Relaxed structures from a DFT study of these cases:
- H2 adsorbed on a full inhibitor layer of 2,2,6,6-tetramethyl-3,5-heptanedione (enol) (bound by Hthd → C11H19O2* + ½ H2; 1.3 per nm²) on bare Cu(111)
- the reaction C11H19O2* + H2 → Hthd + H* at a full inhibitor layer of 2,2,6,6-tetramethyl-3,5-heptanedione (enol) (bound by Hthd → C11H19O2* + ½ H2; 1.3 per nm²) on bare Cu(111)

They can include metastable forms and reference structures, such as a clean host or a free molecule. Learned potentials proposed many of the starting structures, and made any amorphous part.

A slab (C22Cu108H38O4), relaxed in r2SCAN+rVV10 with the first 54 atoms held:
172
Lattice="13.0813 0 0 -6.5407 11.3288 0 0 0 27.5" pbc="T T F"
Cu 2.907 0 6
Cu 7.267 0 6
Cu 11.628 0 6
Cu 0.727 1.259 6
Cu 5.087 1.259 6
Cu 9.448 1.259 6
Cu -1.454 2.518 6
Cu 2.907 2.518 6
Cu 7.267 2.518 6
Cu 0.727 3.776 6
Cu 5.087 3.776 6
Cu 9.448 3.776 6
Cu -1.454 5.035 6
Cu 2.907 5.035 6
Cu 7.267 5.035 6
Cu -3.634 6.294 6
Cu 0.727 6.294 6
Cu 5.087 6.294 6
Cu -1.454 7.553 6
Cu 2.907 7.553 6
Cu 7.267 7.553 6
Cu -3.634 8.811 6
Cu 0.727 8.811 6
Cu 5.087 8.811 6
Cu -5.814 10.07 6
Cu -1.453 10.07 6
Cu 2.907 10.07 6
Cu 1.454 0 8.055
Cu 5.814 0 8.055
Cu 10.174 0 8.055
Cu -0.727 1.259 8.055
Cu 3.634 1.259 8.055
Cu 7.994 1.259 8.055
Cu 1.454 2.518 8.055
Cu 5.814 2.518 8.055
Cu 10.174 2.518 8.055
Cu -0.727 3.776 8.055
Cu 3.634 3.776 8.055
Cu 7.994 3.776 8.055
Cu -2.907 5.035 8.055
Cu 1.454 5.035 8.055
Cu 5.814 5.035 8.055
Cu -0.727 6.294 8.055
Cu 3.634 6.294 8.055
Cu 7.994 6.294 8.055
Cu -2.907 7.553 8.055
Cu 1.454 7.553 8.055
Cu 5.814 7.553 8.055
Cu -5.087 8.811 8.055
Cu -0.727 8.811 8.055
Cu 3.634 8.811 8.055
Cu -2.907 10.07 8.055
Cu 1.454 10.07 8.055
Cu 5.814 10.07 8.055
Cu 2.165 1.24 10.108
Cu 10.899 1.235 10.104
Cu 6.543 1.258 10.105
Cu 0 2.494 10.105
Cu 4.355 2.502 10.077
Cu 8.714 2.521 10.12
Cu 2.17 3.767 10.082
Cu 6.542 3.764 10.11
Cu 10.881 3.771 10.124
Cu -0.026 5.021 10.104
Cu 4.348 5.024 10.081
Cu 8.718 5.019 10.131
Cu -2.192 6.276 10.113
Cu 2.174 6.275 10.077
Cu 6.535 6.271 10.102
Cu -0.004 7.538 10.082
Cu 8.717 7.528 10.102
Cu 4.361 7.555 10.106
Cu -2.188 8.803 10.079
Cu 2.173 8.795 10.08
Cu 6.531 8.815 10.125
Cu -4.383 10.065 10.113
Cu -0.009 10.058 10.085
Cu 4.358 10.059 10.113
Cu -2.198 11.313 10.095
Cu 2.167 11.319 10.079
Cu 6.532 11.31 10.136
Cu 5.073 1.243 12.116
Cu 9.432 1.21 12.11
Cu 2.906 2.527 12.095
Cu 11.628 2.491 12.124
Cu 0.73 3.771 12.124
Cu 5.041 3.763 12.099
Cu 2.887 5.026 12.133
Cu 0.735 6.286 12.118
Cu 5.055 6.26 12.123
Cu 2.87 7.519 12.111
Cu 7.256 7.523 12.12
Cu -1.433 7.576 12.088
Cu -3.62 8.793 12.107
Cu 0.712 8.795 12.124
Cu 2.838 10.045 12.091
Cu -1.452 10.059 12.131
Cu 0.704 11.3 12.133
Cu 11.58 0.013 12.171
Cu 0.706 1.289 12.166
Cu 7.222 2.455 12.171
Cu 9.469 3.716 12.184
Cu -1.397 5.025 12.177
Cu 7.216 5.053 12.158
Cu 9.419 6.329 12.162
Cu 5.035 8.733 12.171
Cu 7.284 10.009 12.187
Cu -3.589 11.321 12.153
O 1.296 0.001 13.807
O 7.985 3.759 13.786
O -2.76 5.308 13.791
O 5.393 9.956 13.805
H -1.219 7.348 14.331
H 2.498 2.324 14.403
H 5.504 3.136 14.383
H 3.005 9.171 14.384
H 3.789 0.201 14.631
H 7.271 1.346 14.65
H 4.813 7.397 14.555
H -0.258 5.034 14.685
C 1.094 0.012 15.078
C 8.084 3.902 15.062
C -2.921 5.294 15.064
C 5.553 9.958 15.076
C 2.097 2.243 15.419
H 1.082 2.648 15.407
C 5.661 3.468 15.415
C -1.588 7.373 15.363
H -2.505 7.968 15.376
C 3.148 9.415 15.442
H 5.466 4.543 15.459
C 4.91 7.633 15.62
H 2.901 10.47 15.579
C 3.499 0.168 15.686
C 7.361 1.633 15.702
C 9.074 4.669 15.68
C -0.549 5.117 15.737
C 6.575 10.678 15.702
C 2.115 0.789 15.912
C 7.071 3.129 15.906
C -1.824 5.958 15.901
H 5.93 7.389 15.931
C 4.579 9.109 15.898
H 8.372 1.387 16.038
H 4.925 2.957 16.037
H -0.829 7.883 15.962
H 2.437 8.813 16.014
H -3.019 10.454 16.013
H 2.709 2.871 16.069
H -0.697 4.109 16.134
H 4.213 6.992 16.167
H 4.249 0.722 16.256
H 6.651 1.033 16.276
H 0.277 5.585 16.278
H 9.034 4.726 16.752
H 6.563 10.697 16.776
C 1.81 0.78 17.411
C 7.152 3.447 17.401
C -2.17 6.051 17.388
C 4.682 9.361 17.403
H 0.839 1.229 17.631
H 6.977 4.507 17.599
H -3.089 6.618 17.554
H 4.488 10.407 17.651
H 8.116 3.164 17.829
H -2.279 5.066 17.846
H 5.66 9.082 17.8
H -4.708 11.099 17.827
H 2.572 1.367 17.928
H 6.381 2.878 17.923
H -1.36 6.566 17.908
H 3.934 8.751 17.914

A slab (C22Cu108H40O4), relaxed in r2SCAN+rVV10 with the first 54 atoms held:
174
Lattice="13.0813 0 0 -6.5407 11.3288 0 0 0 27.5" pbc="T T F"
Cu 2.907 0 6
Cu 7.267 0 6
Cu 11.628 0 6
Cu 0.727 1.259 6
Cu 5.087 1.259 6
Cu 9.448 1.259 6
Cu -1.454 2.518 6
Cu 2.907 2.518 6
Cu 7.267 2.518 6
Cu 0.727 3.776 6
Cu 5.087 3.776 6
Cu 9.448 3.776 6
Cu -1.454 5.035 6
Cu 2.907 5.035 6
Cu 7.267 5.035 6
Cu -3.634 6.294 6
Cu 0.727 6.294 6
Cu 5.087 6.294 6
Cu -1.454 7.553 6
Cu 2.907 7.553 6
Cu 7.267 7.553 6
Cu -3.634 8.811 6
Cu 0.727 8.811 6
Cu 5.087 8.811 6
Cu -5.814 10.07 6
Cu -1.453 10.07 6
Cu 2.907 10.07 6
Cu 1.454 0 8.055
Cu 5.814 0 8.055
Cu 10.174 0 8.055
Cu -0.727 1.259 8.055
Cu 3.634 1.259 8.055
Cu 7.994 1.259 8.055
Cu 1.454 2.518 8.055
Cu 5.814 2.518 8.055
Cu 10.174 2.518 8.055
Cu -0.727 3.776 8.055
Cu 3.634 3.776 8.055
Cu 7.994 3.776 8.055
Cu -2.907 5.035 8.055
Cu 1.454 5.035 8.055
Cu 5.814 5.035 8.055
Cu -0.727 6.294 8.055
Cu 3.634 6.294 8.055
Cu 7.994 6.294 8.055
Cu -2.907 7.553 8.055
Cu 1.454 7.553 8.055
Cu 5.814 7.553 8.055
Cu -5.087 8.811 8.055
Cu -0.727 8.811 8.055
Cu 3.634 8.811 8.055
Cu -2.907 10.07 8.055
Cu 1.454 10.07 8.055
Cu 5.814 10.07 8.055
Cu 2.164 1.244 10.099
Cu 10.906 1.241 10.126
Cu 6.545 1.26 10.108
Cu -0.009 2.493 10.131
Cu 4.356 2.503 10.077
Cu 8.714 2.524 10.117
Cu 2.174 3.767 10.081
Cu 6.541 3.765 10.111
Cu 10.886 3.761 10.148
Cu -0.024 5.02 10.104
Cu 4.35 5.026 10.082
Cu 8.717 5.021 10.123
Cu -2.194 6.276 10.107
Cu 2.174 6.272 10.077
Cu 6.535 6.276 10.1
Cu -0.005 7.536 10.08
Cu 8.715 7.529 10.103
Cu 4.36 7.554 10.106
Cu -2.192 8.803 10.079
Cu 2.172 8.792 10.08
Cu 6.526 8.816 10.128
Cu -4.385 10.063 10.101
Cu -0.012 10.055 10.083
Cu 4.355 10.056 10.109
Cu -2.185 11.314 10.076
Cu 2.167 11.314 10.074
Cu 6.528 11.315 10.139
Cu 5.066 1.238 12.115
Cu 9.413 1.206 12.089
Cu 2.911 2.519 12.102
Cu 0.741 3.778 12.121
Cu 5.04 3.765 12.101
Cu 2.893 5.024 12.134
Cu 7.213 5.059 12.148
Cu 0.738 6.289 12.121
Cu 5.058 6.265 12.127
Cu 2.875 7.517 12.104
Cu 7.254 7.532 12.135
Cu -1.44 7.576 12.083
Cu -3.629 8.8 12.114
Cu 0.706 8.79 12.121
Cu 2.826 10.04 12.091
Cu -1.455 10.058 12.127
Cu -3.586 11.31 12.098
Cu 0.696 11.294 12.129
Cu 0.746 1.275 12.17
Cu 7.209 2.453 12.176
Cu 11.627 2.486 12.2
Cu 9.443 3.732 12.173
Cu -1.393 5.046 12.169
Cu 9.419 6.328 12.156
Cu 5.057 8.743 12.18
Cu 7.291 10.016 12.183
Cu 5.037 11.308 12.168
O 7.972 3.649 13.798
O -2.785 5.205 13.799
O 0.842 0.04 13.853
O 4.935 9.99 13.866
H 11.274 2.246 14.181
H -1.203 2.723 14.173
H -1.428 7.404 14.296
H 2.113 2.259 14.444
H 5.498 3.016 14.396
H 2.727 8.835 14.391
H 3.36 0.067 14.609
H 7.288 1.225 14.618
H 4.73 7.301 14.602
H -0.299 5.186 14.753
C 8.067 3.78 15.072
C -2.982 5.241 15.068
C 5.165 9.919 15.122
C -5.851 11.327 15.125
C -1.837 7.436 15.313
H -2.803 7.944 15.27
C 5.651 3.306 15.441
C 2.82 9.098 15.449
C 1.828 2.18 15.498
H 5.432 4.373 15.532
H 0.865 2.681 15.623
H 2.439 10.115 15.573
C 3.103 0.025 15.673
C 7.372 1.489 15.677
C 9.036 4.579 15.689
C 4.779 7.547 15.668
C -0.608 5.308 15.796
C 6.199 10.622 15.754
C 7.072 2.978 15.913
C -1.961 6.026 15.901
H -1.151 8.036 15.916
C 4.268 8.975 15.932
C 1.76 0.717 15.953
H 8.383 1.238 16.013
H 4.929 2.75 16.042
H 5.815 7.43 15.998
H 2.18 8.415 16.013
H -3.465 10.304 15.976
H 2.572 2.721 16.086
H 3.901 0.524 16.229
H 6.66 0.874 16.233
H 4.155 6.828 16.206
H -0.655 4.322 16.265
H 0.163 5.894 16.304
H 8.981 4.657 16.759
H 6.226 10.581 16.828
C 7.168 3.266 17.412
C -2.348 6.147 17.376
C 4.308 9.244 17.438
C 1.49 0.686 17.458
H -3.311 6.649 17.5
H 6.971 4.317 17.636
H 0.533 1.149 17.708
H 4.019 10.272 17.671
H 8.145 2.996 17.819
H 6.418 2.668 17.934
H -2.393 5.175 17.871
H -1.592 6.743 17.891
H 3.602 8.575 17.934
H 5.293 9.053 17.866
H -5.041 10.997 17.854
H 2.276 1.245 17.971

A slab (C22Cu108H40O4), relaxed in r2SCAN+rVV10 with the first 54 atoms held:
174
Lattice="13.0813 0 0 -6.5407 11.3288 0 0 0 27.5" pbc="T T F"
Cu 2.907 0 6
Cu 7.267 0 6
Cu 11.628 0 6
Cu 0.727 1.259 6
Cu 5.087 1.259 6
Cu 9.448 1.259 6
Cu -1.454 2.518 6
Cu 2.907 2.518 6
Cu 7.267 2.518 6
Cu 0.727 3.776 6
Cu 5.087 3.776 6
Cu 9.448 3.776 6
Cu -1.454 5.035 6
Cu 2.907 5.035 6
Cu 7.267 5.035 6
Cu -3.634 6.294 6
Cu 0.727 6.294 6
Cu 5.087 6.294 6
Cu -1.454 7.553 6
Cu 2.907 7.553 6
Cu 7.267 7.553 6
Cu -3.634 8.811 6
Cu 0.727 8.811 6
Cu 5.087 8.811 6
Cu -5.814 10.07 6
Cu -1.453 10.07 6
Cu 2.907 10.07 6
Cu 1.454 0 8.055
Cu 5.814 0 8.055
Cu 10.174 0 8.055
Cu -0.727 1.259 8.055
Cu 3.634 1.259 8.055
Cu 7.994 1.259 8.055
Cu 1.454 2.518 8.055
Cu 5.814 2.518 8.055
Cu 10.174 2.518 8.055
Cu -0.727 3.776 8.055
Cu 3.634 3.776 8.055
Cu 7.994 3.776 8.055
Cu -2.907 5.035 8.055
Cu 1.454 5.035 8.055
Cu 5.814 5.035 8.055
Cu -0.727 6.294 8.055
Cu 3.634 6.294 8.055
Cu 7.994 6.294 8.055
Cu -2.907 7.553 8.055
Cu 1.454 7.553 8.055
Cu 5.814 7.553 8.055
Cu -5.087 8.811 8.055
Cu -0.727 8.811 8.055
Cu 3.634 8.811 8.055
Cu -2.907 10.07 8.055
Cu 1.454 10.07 8.055
Cu 5.814 10.07 8.055
Cu 2.174 1.238 10.107
Cu 10.9 1.241 10.107
Cu 6.548 1.258 10.109
Cu -0.009 2.505 10.1
Cu 4.355 2.5 10.081
Cu 8.715 2.524 10.127
Cu 2.178 3.765 10.078
Cu 6.537 3.752 10.103
Cu 10.879 3.768 10.134
Cu -0.025 5.022 10.101
Cu 4.351 5.023 10.083
Cu 8.727 5.017 10.146
Cu -2.195 6.274 10.134
Cu 2.174 6.273 10.081
Cu 6.527 6.279 10.074
Cu -0.004 7.541 10.084
Cu 8.715 7.529 10.094
Cu 4.358 7.554 10.108
Cu -2.182 8.799 10.078
Cu 2.169 8.79 10.081
Cu 6.529 8.818 10.121
Cu -4.38 10.067 10.115
Cu -0.008 10.056 10.084
Cu 4.357 10.057 10.107
Cu -2.198 11.312 10.108
Cu 2.167 11.317 10.075
Cu 6.536 11.308 10.12
Cu 5.087 1.243 12.118
Cu 9.436 1.192 12.087
Cu 0.721 1.283 12.125
Cu 2.917 2.526 12.106
Cu 11.64 2.468 12.128
Cu 0.757 3.767 12.101
Cu 5.054 3.764 12.113
Cu 2.897 5.024 12.134
Cu 7.208 5.048 12.093
Cu 0.737 6.289 12.12
Cu 5.057 6.262 12.125
Cu 2.873 7.52 12.12
Cu 7.239 7.515 12.091
Cu -1.438 7.56 12.121
Cu -3.606 8.787 12.081
Cu 0.713 8.789 12.133
Cu -1.441 10.047 12.129
Cu 2.846 10.037 12.088
Cu 0.707 11.294 12.126
Cu 11.596 0.005 12.159
Cu 7.221 2.473 12.194
Cu 9.451 3.745 12.221
Cu -1.408 5.055 12.177
Cu 9.423 6.314 12.203
Cu 5.03 8.741 12.177
Cu 7.278 10.002 12.179
Cu -3.58 11.322 12.178
O 5.538 10.016 13.799
O -4.97 11.124 13.81
O 8.261 3.243 13.907
O -2.114 4.042 13.868
H 9.043 6.094 14.088
H -3.383 6.511 14.087
H 3.649 1.322 14.408
H 3.002 9.919 14.375
H 5.755 3.619 14.522
H 0.383 3.754 14.458
H -0.61 6.107 14.583
H 4.324 7.767 14.591
H -2.606 10.175 14.678
H 6.626 1.281 14.759
C -2.251 4.027 15.14
C 5.665 10.072 15.076
C -5.111 11.045 15.082
C 8.429 3.303 15.17
H 2.434 2.198 15.341
C 3.206 1.429 15.403
C 3.212 10.169 15.421
C 0.167 3.619 15.524
C 6.046 3.859 15.549
H 3.271 11.259 15.497
H 6.32 4.917 15.578
H -0.011 2.552 15.697
C -0.758 5.944 15.654
C 4.442 7.993 15.655
C -2.853 10.313 15.735
C 6.801 10.59 15.702
C 6.876 1.488 15.804
C 9.642 3.658 15.779
C 2.647 0.101 15.922
C 4.508 9.507 15.903
C 7.204 2.971 16.026
C -1.033 4.464 15.962
H -1.583 6.578 15.989
H 5.35 7.497 16.01
H 2.365 9.818 16.016
H 7.721 0.856 16.085
H 3.987 1.784 16.074
H 1.055 3.922 16.084
H -3.226 9.364 16.13
H 5.171 3.717 16.188
H 0.152 6.265 16.167
H 3.585 7.569 16.184
H -1.931 10.57 16.263
H 6.023 1.203 16.422
H 6.798 10.594 16.776
H 9.648 3.679 16.853
C 2.336 0.251 17.413
C 4.658 9.759 17.404
C 7.42 3.206 17.522
C -1.221 4.299 17.471
H 1.571 1.01 17.592
H 4.725 10.825 17.63
H -1.429 3.262 17.742
H 7.668 4.247 17.739
H 5.536 9.257 17.817
H 3.245 0.563 17.932
H 8.207 2.567 17.929
H -2.028 4.929 17.853
H 3.78 9.362 17.918
H -4.53 10.64 17.864
H -0.301 4.6 17.977
H 6.496 2.964 18.053

A slab (C22Cu108H38O4), relaxed in r2SCAN+rVV10 with the first 54 atoms held:
172
Lattice="13.0813 0 0 -6.5407 11.3288 0 0 0 27.5" pbc="T T F"
Cu 2.907 0 6
Cu 7.267 0 6
Cu 11.628 0 6
Cu 0.727 1.259 6
Cu 5.087 1.259 6
Cu 9.448 1.259 6
Cu -1.454 2.518 6
Cu 2.907 2.518 6
Cu 7.267 2.518 6
Cu 0.727 3.776 6
Cu 5.087 3.776 6
Cu 9.448 3.776 6
Cu -1.454 5.035 6
Cu 2.907 5.035 6
Cu 7.267 5.035 6
Cu -3.634 6.294 6
Cu 0.727 6.294 6
Cu 5.087 6.294 6
Cu -1.454 7.553 6
Cu 2.907 7.553 6
Cu 7.267 7.553 6
Cu -3.634 8.811 6
Cu 0.727 8.811 6
Cu 5.087 8.811 6
Cu -5.814 10.07 6
Cu -1.453 10.07 6
Cu 2.907 10.07 6
Cu 1.454 0 8.055
Cu 5.814 0 8.055
Cu 10.174 0 8.055
Cu -0.727 1.259 8.055
Cu 3.634 1.259 8.055
Cu 7.994 1.259 8.055
Cu 1.454 2.518 8.055
Cu 5.814 2.518 8.055
Cu 10.174 2.518 8.055
Cu -0.727 3.776 8.055
Cu 3.634 3.776 8.055
Cu 7.994 3.776 8.055
Cu -2.907 5.035 8.055
Cu 1.454 5.035 8.055
Cu 5.814 5.035 8.055
Cu -0.727 6.294 8.055
Cu 3.634 6.294 8.055
Cu 7.994 6.294 8.055
Cu -2.907 7.553 8.055
Cu 1.454 7.553 8.055
Cu 5.814 7.553 8.055
Cu -5.087 8.811 8.055
Cu -0.727 8.811 8.055
Cu 3.634 8.811 8.055
Cu -2.907 10.07 8.055
Cu 1.454 10.07 8.055
Cu 5.814 10.07 8.055
Cu 2.172 1.239 10.109
Cu 6.54 1.246 10.083
Cu 10.895 1.24 10.109
Cu -0.007 2.499 10.107
Cu 4.356 2.505 10.084
Cu 8.723 2.524 10.112
Cu 2.171 3.768 10.08
Cu 6.534 3.765 10.09
Cu 10.884 3.778 10.139
Cu -0.03 5.022 10.11
Cu 4.352 5.024 10.084
Cu 8.722 5.01 10.124
Cu -2.182 6.267 10.127
Cu 2.169 6.275 10.081
Cu 6.531 6.284 10.08
Cu -0.011 7.541 10.09
Cu 8.714 7.536 10.081
Cu 4.361 7.552 10.108
Cu -2.19 8.8 10.081
Cu 2.17 8.795 10.081
Cu 6.533 8.815 10.132
Cu -4.38 10.064 10.13
Cu -0.01 10.058 10.084
Cu 4.358 10.056 10.108
Cu -2.2 11.314 10.108
Cu 2.168 11.32 10.08
Cu 6.537 11.308 10.127
Cu 9.412 1.216 12.105
Cu 5.093 1.251 12.115
Cu 2.927 2.538 12.098
Cu 7.23 2.493 12.113
Cu 11.624 2.489 12.115
Cu 0.75 3.766 12.104
Cu 5.077 3.768 12.127
Cu 2.905 5.028 12.124
Cu 7.231 5.025 12.115
Cu 0.734 6.296 12.11
Cu 5.072 6.259 12.129
Cu 9.425 6.295 12.133
Cu 2.878 7.526 12.114
Cu 7.268 7.5 12.117
Cu -1.46 7.559 12.12
Cu -3.619 8.765 12.114
Cu 0.705 8.797 12.126
Cu -1.448 10.046 12.129
Cu 2.843 10.046 12.091
Cu 0.701 11.31 12.127
Cu 11.578 0.018 12.153
Cu 0.709 1.29 12.151
Cu 9.42 3.768 12.223
Cu -1.462 5.039 12.226
Cu 5.035 8.737 12.176
Cu 7.287 9.999 12.195
Cu -3.573 11.319 12.174
O 1.523 0.06 13.766
O 5.623 10.049 13.767
O 9.391 3.366 14.148
O -1.143 4.788 14.153
H 3.071 9.833 14.347
H 2.984 2.172 14.358
H 6.836 2.82 14.434
H 0.638 6.718 14.431
H 4.514 7.775 14.575
H -2.505 11.205 14.55
H 6.806 5.294 14.91
H -1.465 8.013 14.926
C 1.361 0.06 15.044
C 5.714 10.176 15.045
C 9.229 4.065 15.195
C -1.658 5.298 15.195
H 7.79 1.713 15.423
C 2.681 2.129 15.411
H 1.102 5.325 15.411
C 3.257 10.094 15.396
C 7.182 2.619 15.455
H 1.763 2.713 15.523
C 0.636 6.311 15.45
H 3.219 11.183 15.484
C 4.651 8.017 15.633
C -2.772 11.202 15.612
C 10.132 5.027 15.668
C 6.776 10.84 15.665
C 2.488 0.679 15.873
C 7.068 5.06 15.949
C 4.602 9.533 15.875
H -2.887 10.163 15.929
H 3.472 2.605 15.995
C 7.954 3.807 16.022
C -0.777 6.256 16.023
H 5.606 7.597 15.957
C -1.398 7.66 15.961
H 2.442 9.665 15.984
H 6.295 2.429 16.066
H 1.257 6.971 16.062
H 4.602 0.315 16.164
H 3.85 7.528 16.192
H 7.569 5.933 16.373
H -2.403 7.673 16.386
H 6.138 4.892 16.499
H -0.777 8.368 16.518
H 9.844 5.541 16.574
H 6.744 10.9 16.737
C 2.204 0.679 17.376
C 4.736 9.798 17.375
H 8.986 2.646 17.548
C 8.314 3.505 17.484
H -0.305 4.764 17.537
C -0.697 5.783 17.481
H 1.308 1.254 17.62
H 4.707 10.866 17.603
H 5.658 9.377 17.782
H -4.45 10.995 17.77
H 3.047 1.143 17.892
H 3.901 9.323 17.894
H 7.406 3.271 18.044
H 8.8 4.35 17.972
H -1.669 5.799 17.974
H -0.025 6.437 18.043

A slab (C11Cu108H20O2), relaxed in r2SCAN+rVV10 with the first 54 atoms held:
141
Lattice="13.0813 0 0 -6.5407 11.3288 0 0 0 27.5" pbc="T T F"
Cu 2.907 0 6
Cu 7.267 0 6
Cu 11.628 0 6
Cu 0.727 1.259 6
Cu 5.087 1.259 6
Cu 9.448 1.259 6
Cu -1.454 2.518 6
Cu 2.907 2.518 6
Cu 7.267 2.518 6
Cu 0.727 3.776 6
Cu 5.087 3.776 6
Cu 9.448 3.776 6
Cu -1.454 5.035 6
Cu 2.907 5.035 6
Cu 7.267 5.035 6
Cu -3.634 6.294 6
Cu 0.727 6.294 6
Cu 5.087 6.294 6
Cu -1.454 7.553 6
Cu 2.907 7.553 6
Cu 7.267 7.553 6
Cu -3.634 8.811 6
Cu 0.727 8.811 6
Cu 5.087 8.811 6
Cu -5.814 10.07 6
Cu -1.453 10.07 6
Cu 2.907 10.07 6
Cu 1.454 0 8.055
Cu 5.814 0 8.055
Cu 10.174 0 8.055
Cu -0.727 1.259 8.055
Cu 3.634 1.259 8.055
Cu 7.994 1.259 8.055
Cu 1.454 2.518 8.055
Cu 5.814 2.518 8.055
Cu 10.174 2.518 8.055
Cu -0.727 3.776 8.055
Cu 3.634 3.776 8.055
Cu 7.994 3.776 8.055
Cu -2.907 5.035 8.055
Cu 1.454 5.035 8.055
Cu 5.814 5.035 8.055
Cu -0.727 6.294 8.055
Cu 3.634 6.294 8.055
Cu 7.994 6.294 8.055
Cu -2.907 7.553 8.055
Cu 1.454 7.553 8.055
Cu 5.814 7.553 8.055
Cu -5.087 8.811 8.055
Cu -0.727 8.811 8.055
Cu 3.634 8.811 8.055
Cu -2.907 10.07 8.055
Cu 1.454 10.07 8.055
Cu 5.814 10.07 8.055
Cu 2.161 1.236 10.132
Cu 6.538 1.244 10.091
Cu 10.891 1.248 10.081
Cu -0.009 2.509 10.08
Cu 4.356 2.502 10.089
Cu 8.714 2.51 10.091
Cu 10.901 3.748 10.119
Cu 2.169 3.761 10.091
Cu 6.534 3.76 10.095
Cu -0.011 5.024 10.094
Cu 4.347 5.016 10.092
Cu 8.715 5.022 10.092
Cu -2.187 6.281 10.091
Cu 2.173 6.275 10.09
Cu 6.527 6.275 10.087
Cu -0.005 7.537 10.095
Cu 8.715 7.537 10.085
Cu 4.364 7.553 10.117
Cu -2.179 8.801 10.088
Cu 2.174 8.793 10.089
Cu 6.539 8.811 10.145
Cu -4.378 10.058 10.145
Cu 0.001 10.058 10.091
Cu 4.367 10.065 10.132
Cu -2.203 11.313 10.117
Cu 2.177 11.318 10.088
Cu 6.543 11.298 10.12
Cu 11.58 0.04 12.148
Cu 0.689 1.305 12.147
Cu 5.103 1.254 12.124
Cu 9.399 1.251 12.119
Cu 2.908 2.529 12.115
Cu 7.254 2.501 12.138
Cu 0.728 3.794 12.126
Cu 5.081 3.757 12.135
Cu 9.435 3.754 12.134
Cu -1.461 5.017 12.133
Cu 2.9 5.021 12.14
Cu 7.262 4.992 12.136
Cu 5.08 6.245 12.121
Cu 9.453 6.248 12.139
Cu 0.717 6.278 12.138
Cu -1.444 7.518 12.137
Cu 2.873 7.518 12.121
Cu 7.291 7.461 12.103
Cu -3.594 8.726 12.102
Cu 0.716 8.789 12.134
Cu -1.437 10.035 12.12
Cu 2.865 10.059 12.113
Cu 0.711 11.309 12.137
Cu 2.962 0.01 12.193
Cu 11.606 2.521 12.199
Cu 5.024 8.75 12.191
Cu 7.29 10.003 12.233
H 12.337 1.259 13.122
O 5.969 9.495 13.84
O -4.656 10.806 13.847
H 3.417 9.544 14.413
H 3.162 1.694 14.456
H -2.155 10.793 14.541
H 4.687 7.34 14.56
C 6.059 9.615 15.112
C -4.816 10.801 15.117
C 2.932 1.598 15.522
C 3.607 9.719 15.478
C 4.827 7.526 15.629
C -2.385 10.733 15.609
H 3.646 10.798 15.643
H 1.997 2.128 15.716
C 7.143 10.239 15.739
C 2.839 0.122 15.939
H 5.737 7.012 15.947
C 4.904 9.031 15.928
H -2.427 9.677 15.888
H 2.759 9.31 16.032
H 3.734 2.089 16.077
H 3.977 7.088 16.157
H -1.562 11.203 16.153
H 7.114 10.288 16.812
C 2.601 0.051 17.447
C 5.067 9.228 17.435
H 1.691 0.578 17.741
H 5.104 10.285 17.705
H 5.965 8.736 17.815
H -4.002 10.348 17.801
H 4.208 8.786 17.943
H 3.439 0.527 17.959
